Relaxed structures from a DFT study of the aqueous equilibrium [Au(H2O)4]³⁺ + C3H4N2 ⇌ [Au(C3H4N2)(H2O)3]³⁺ + H2O; ligand, in any protonation state: imidazole

They can include metastable forms and fragments. Learned potentials proposed many of the starting structures.

A dissolved species (1 Au, 3 C, 10 H, 2 N and 3 O atoms, charge +3, singlet), relaxed in B3LYP-D4 in a continuum of water:
19
pbc="F F F"
Au -0.862 0.261 -0.85
C 1.654 -0.741 2.267
C 0.407 -0.632 1.718
N 0.585 -0.119 0.442
C 1.888 0.083 0.217
N 2.545 -0.291 1.317
H 1.975 -1.098 3.242
H -0.574 -0.875 2.117
H 2.335 0.478 -0.693
O -0.031 -1.089 -2.094
O -2.337 0.619 -2.23
O -1.678 1.653 0.355
H 3.56 -0.244 1.424
H -0.438 -1.071 -2.987
H -0.125 -2.006 -1.758
H -3.057 -0.042 -2.172
H -2.756 1.498 -2.119
H -1.042 2.35 0.625
H -2.049 1.268 1.178

A dissolved species (1 Au, 3 C, 10 H, 2 N and 3 O atoms, charge +3, singlet), relaxed in B3LYP-D4 in a continuum of water:
19
pbc="F F F"
Au 0.87 -0.813 -0.348
C -2.021 1.414 1.579
C -1.109 0.395 1.554
N -0.528 0.423 0.296
C -1.061 1.418 -0.424
N -1.967 2.024 0.344
H -2.695 1.748 2.363
H -0.829 -0.333 2.31
H -0.805 1.685 -1.447
O -0.554 -2.224 -0.569
O 2.31 0.568 -0.081
O 2.288 -2.151 -0.987
H -2.532 2.823 0.048
H -0.18 -3.1 -0.806
H -1.204 -1.996 -1.269
H 2.321 0.936 0.829
H 2.215 1.328 -0.695
H 2.285 -2.253 -1.961
H 3.198 -1.891 -0.736

A dissolved species (1 Au, 3 C, 10 H, 2 N and 3 O atoms, charge +3, singlet), relaxed in B3LYP-D4 in a continuum of water:
19
pbc="F F F"
Au 0.786 0.636 -0.705
C -2.276 -1.47 1.09
C -1.732 -0.824 0.015
N -0.476 -0.393 0.413
C -0.258 -0.755 1.683
N -1.342 -1.409 2.102
H -3.236 -1.964 1.215
H -2.124 -0.641 -0.982
H 0.636 -0.555 2.269
O -0.538 2.131 -0.951
O 2.023 1.704 -1.946
O 2.143 -0.823 -0.402
H 2.937 1.361 -2.017
H 3.06 -0.55 -0.621
H -1.312 1.862 -1.491
H 1.951 -1.627 -0.932
H -1.45 -1.803 3.039
H 2.096 2.644 -1.679
H -0.888 2.476 -0.101

A dissolved species (1 Au, 3 C, 10 H, 2 N and 3 O atoms, charge +3, singlet), relaxed in B3LYP-D4 in a continuum of water:
19
pbc="F F F"
Au 0.721 0.49 -0.881
C -1.832 -1.468 1.705
C -1.248 -1.317 0.478
N -0.423 -0.207 0.571
C -0.496 0.305 1.806
N -1.347 -0.452 2.501
H -2.539 -2.207 2.072
H -1.346 -1.895 -0.437
H 0.039 1.175 2.179
O -0.865 0.831 -2.073
O 1.958 1.215 -2.348
O 2.313 0.231 0.329
H -1.594 -0.291 3.479
H -1.538 1.407 -1.651
H -1.324 0.005 -2.34
H 1.486 1.768 -3.005
H 2.395 0.496 -2.851
H 2.507 -0.716 0.5
H 3.133 0.63 -0.034

A dissolved species with 12 outer waters (1 Au, 3 C, 34 H, 2 N and 15 O atoms, charge +3, singlet), relaxed in B3LYP-D4 in a continuum of water:
55
pbc="F F F"
Au -0.321 -0.196 1.399
C -2.174 -0.519 5.111
C -2.119 -0.768 3.767
N -0.958 -0.182 3.291
C -0.325 0.408 4.308
N -1.048 0.215 5.416
H -2.905 -0.799 5.863
H -2.802 -1.31 3.12
H 0.614 0.953 4.254
O -2.222 0.032 0.808
O 0.369 -0.197 -0.492
O 1.556 -0.389 2.071
H -0.793 0.563 6.341
H -2.372 1.037 0.707
H -2.417 -0.398 -0.135
H 0.115 0.646 -1.052
H 0.058 -1.02 -1.038
H 2.032 -1.176 1.575
H 2.042 0.484 1.778
O 0.846 -3.983 -0.173
H 0.26 -4.269 0.547
H 1.207 -4.806 -0.541
O 1.491 1.05 -4.024
H 1.47 0.065 -4.049
H 2.423 1.279 -3.892
O -0.34 -2.19 -1.884
H 0.018 -2.945 -1.359
H 0.219 -2.117 -2.696
O 3.163 -0.036 -0.933
H 3.412 0.096 -1.86
H 2.185 -0.082 -0.929
O 2.772 -2.224 0.816
H 2.123 -2.862 0.436
H 3.099 -1.691 0.061
O 0.334 3.145 0.392
H 0.521 4.094 0.333
H 0.31 2.823 -0.541
O -2.743 1.785 -2.214
H -2.843 2.208 -1.333
H -3.281 2.305 -2.83
O -2.772 -0.884 -1.462
H -2.787 -0.03 -1.952
H -1.985 -1.381 -1.777
O 1.281 -1.743 -4.051
H 0.947 -2.058 -4.907
H 2.142 -2.179 -3.945
O -0.04 1.807 -1.951
H -0.986 1.849 -2.232
H 0.512 1.588 -2.75
O 2.639 1.745 1.209
H 1.863 2.29 0.932
H 3.003 1.375 0.377
O -2.4 2.585 0.46
H -2.927 3.108 1.084
H -1.465 2.897 0.546
